Relaxed crystal structures

HgSbAs (R3m), relaxed in r2SCAN+rVV10:
{"group": "R3m", "cell": {"a": 3.864, "c": 19.985}, "sites": [["Hg", "3a", 0, 0, 0], ["Sb", "3a", 0, 0, 0.4699], ["As", "3a", 0, 0, 0.2113]]}

Nd2BeSb4 (P-4m2), relaxed in r2SCAN+rVV10:
{"group": "P-4m2", "cell": {"a": 4.316, "c": 9.773}, "sites": [["Nd", "2g", 0, 0.5, 0.2398], ["Be", "1a", 0, 0, 0], ["Sb", "1c", 0.5, 0.5, 0.5], ["Sb", "1d", 0, 0, 0.5], ["Sb", "2g", 0, 0.5, 0.869]]}
